Relaxed structures: Im-3m Na(100) on F-43m GaN(110)

5 cells of Na(100) on 6 of GaN(110), with [012] along [001]; the film is strained by +2.0% and −3.9% in the plane and +1.8% along its normal. The learned potential PET-MAD placed the film on the substrate, for up to three pairs of terminations. DFT then relaxed up to 6 Å on each side of the interface, with the rest of the substrate held and the rest of the film rigid, and the same atoms of each slab alone.

The interface (Ga72N72Na30), relaxed in r2SCAN+rVV10:
174
Lattice="0 8.993 0 -9.5386 0 0 0 0 43.2" pbc="T T F"
N -9.536 3.362 6.711
N -6.356 3.362 6.711
N -3.177 3.362 6.711
N -9.536 7.858 6.711
N -6.356 7.858 6.711
N -3.177 7.858 6.711
Ga -7.947 2.466 6.939
Ga -4.767 2.466 6.939
Ga -1.588 2.466 6.939
Ga -7.947 6.962 6.939
Ga -4.767 6.962 6.939
Ga -1.588 6.962 6.939
Ga -9.537 0.015 8.268
Ga -6.357 0.015 8.268
Ga -3.177 0.015 8.268
N -7.947 1.116 8.308
N -4.768 1.116 8.308
N -1.588 1.116 8.308
Ga -9.537 4.512 8.268
Ga -6.357 4.512 8.268
Ga -3.177 4.512 8.268
N -7.947 5.612 8.308
N -4.768 5.612 8.308
N -1.588 5.612 8.308
Ga -7.948 2.258 9.92
Ga -4.768 2.258 9.92
Ga -1.589 2.258 9.92
N -6.358 3.382 9.893
N -3.179 3.382 9.893
N 0.001 3.382 9.893
Ga -7.948 6.754 9.92
Ga -4.768 6.754 9.92
Ga -1.589 6.754 9.92
N -6.358 7.878 9.893
N -3.179 7.878 9.893
N 0.001 7.878 9.893
Ga -6.359 0 11.486
Ga -3.179 0 11.486
Ga 0 0 11.486
N -7.949 1.124 11.486
N -4.769 1.124 11.486
N -1.59 1.124 11.486
Ga -6.359 4.497 11.486
Ga -3.179 4.497 11.486
Ga 0 4.497 11.486
N -7.949 5.621 11.486
N -4.769 5.621 11.486
N -1.59 5.621 11.486
Ga -7.949 2.248 13.076
Ga -4.769 2.248 13.076
Ga -1.59 2.248 13.076
N -6.359 3.372 13.076
N -3.179 3.372 13.076
N 0 3.372 13.076
Ga -7.949 6.745 13.076
Ga -4.769 6.745 13.076
Ga -1.59 6.745 13.076
N -6.359 7.869 13.076
N -3.179 7.869 13.076
N 0 7.869 13.076
Ga -6.359 0 14.666
Ga -3.179 0 14.666
Ga 0 0 14.666
N -7.949 1.124 14.666
N -4.769 1.124 14.666
N -1.59 1.124 14.666
Ga -6.359 4.497 14.666
Ga -3.179 4.497 14.666
Ga 0 4.497 14.666
N -7.949 5.621 14.666
N -4.769 5.621 14.666
N -1.59 5.621 14.666
Ga -7.949 2.248 16.255
Ga -4.769 2.248 16.255
Ga -1.59 2.248 16.255
N -6.359 3.372 16.255
N -3.179 3.372 16.255
N 0 3.372 16.255
Ga -7.949 6.745 16.255
Ga -4.769 6.745 16.255
Ga -1.59 6.745 16.255
N -6.359 7.869 16.255
N -3.179 7.869 16.255
N 0 7.869 16.255
Ga -6.359 0 17.845
Ga -3.179 0 17.845
Ga 0 0 17.845
N -7.949 1.124 17.845
N -4.769 1.124 17.845
N -1.59 1.124 17.845
Ga -6.359 4.497 17.845
Ga -3.179 4.497 17.845
Ga 0 4.497 17.845
N -7.949 5.621 17.845
N -4.769 5.621 17.845
N -1.59 5.621 17.845
Ga -4.775 2.248 19.436
Ga -1.588 2.248 19.437
Ga -7.951 2.261 19.433
N -6.36 3.374 19.434
N -3.181 3.363 19.429
N -0.004 3.375 19.436
Ga -7.951 6.731 19.441
Ga -4.765 6.747 19.427
Ga -1.598 6.746 19.43
N -6.364 7.862 19.421
N -3.181 7.878 19.437
N 0 7.861 19.421
Ga -9.537 0.018 20.969
Ga -6.368 0.019 20.971
Ga -3.184 0.017 21.041
N -7.953 1.145 21.03
N -4.777 1.137 21.026
N -1.59 1.135 21.029
Ga -6.36 4.493 21.035
Ga -3.182 4.491 20.995
Ga -0.007 4.49 21.039
N -7.954 5.608 21.021
N -4.769 5.612 20.997
N -1.596 5.615 21.008
N -6.355 3.371 22.639
N -3.179 3.355 22.646
N -0.016 3.366 22.645
Ga -4.769 6.772 22.578
Ga -1.6 6.779 22.589
N -6.382 7.841 22.551
N -9.526 7.851 22.558
N -3.188 7.883 22.608
Ga -4.775 2.238 22.663
Ga -1.594 2.229 22.67
Ga -7.95 2.297 22.65
Ga -7.956 6.693 22.655
Ga -6.35 0.145 23.909
Ga -0.003 0.187 23.892
Ga -3.174 4.802 23.915
N -4.787 5.657 24.133
N -4.782 1.103 24.244
Ga -6.35 4.586 24.22
Ga -0.026 4.576 24.228
N -7.961 5.63 24.235
N -1.578 5.684 24.175
N -7.944 1.097 24.256
N -1.593 1.087 24.265
Ga -3.21 8.873 24.369
Na -3.188 2.351 25.591
Na -6.405 2.032 25.928
Na -1.32 7.16 25.966
Na -0.058 1.998 26.11
Na -4.689 6.698 26.148
Na -7.961 5.314 26.566
Na -3.602 0.201 27.98
Na -1.647 4.77 28.029
Na -7.463 8.072 28.21
Na -5.203 3.924 28.298
Na -0.805 8.194 30.005
Na -8.314 4.698 30.138
Na -4.496 6.592 30.223
Na -6.371 1.284 30.308
Na -2.569 2.698 30.349
Na -3.555 0.202 32.298
Na -9.278 2 32.298
Na -5.463 3.799 32.298
Na -1.647 5.597 32.298
Na -7.371 7.396 32.298
Na -6.426 1.09 34.412
Na -2.61 2.889 34.412
Na -8.333 4.688 34.412
Na -4.518 6.486 34.412
Na -0.703 8.285 34.412
Na -3.563 0.194 36.557
Na -9.286 1.992 36.557
Na -5.471 3.791 36.557
Na -1.655 5.589 36.557
Na -7.378 7.388 36.557

The strained slab of Im-3m Na(100) alone (Na30), relaxed in r2SCAN+rVV10:
30
Lattice="0 8.993 0 -9.5386 0 0 0 0 24" pbc="T T F"
Na -6.455 1.132 6.667
Na -2.658 2.933 6.673
Na -8.355 4.743 6.664
Na -4.539 6.535 6.676
Na -0.736 8.341 6.672
Na -3.6 0.244 8.867
Na -9.321 2.051 8.855
Na -5.509 3.835 8.871
Na -1.691 5.637 8.868
Na -7.416 7.435 8.863
Na -6.463 1.135 10.967
Na -2.643 2.935 10.97
Na -8.37 4.741 10.967
Na -4.549 6.537 10.962
Na -0.737 8.345 10.963
Na -3.596 0.246 13.077
Na -9.319 2.045 13.077
Na -5.504 3.844 13.077
Na -1.689 5.642 13.077
Na -7.412 7.441 13.077
Na -6.467 1.135 15.191
Na -2.651 2.934 15.191
Na -8.374 4.732 15.191
Na -4.559 6.531 15.191
Na -0.744 8.33 15.191
Na -3.604 0.238 17.336
Na -9.327 2.037 17.336
Na -5.512 3.836 17.336
Na -1.696 5.634 17.336
Na -7.42 7.433 17.336
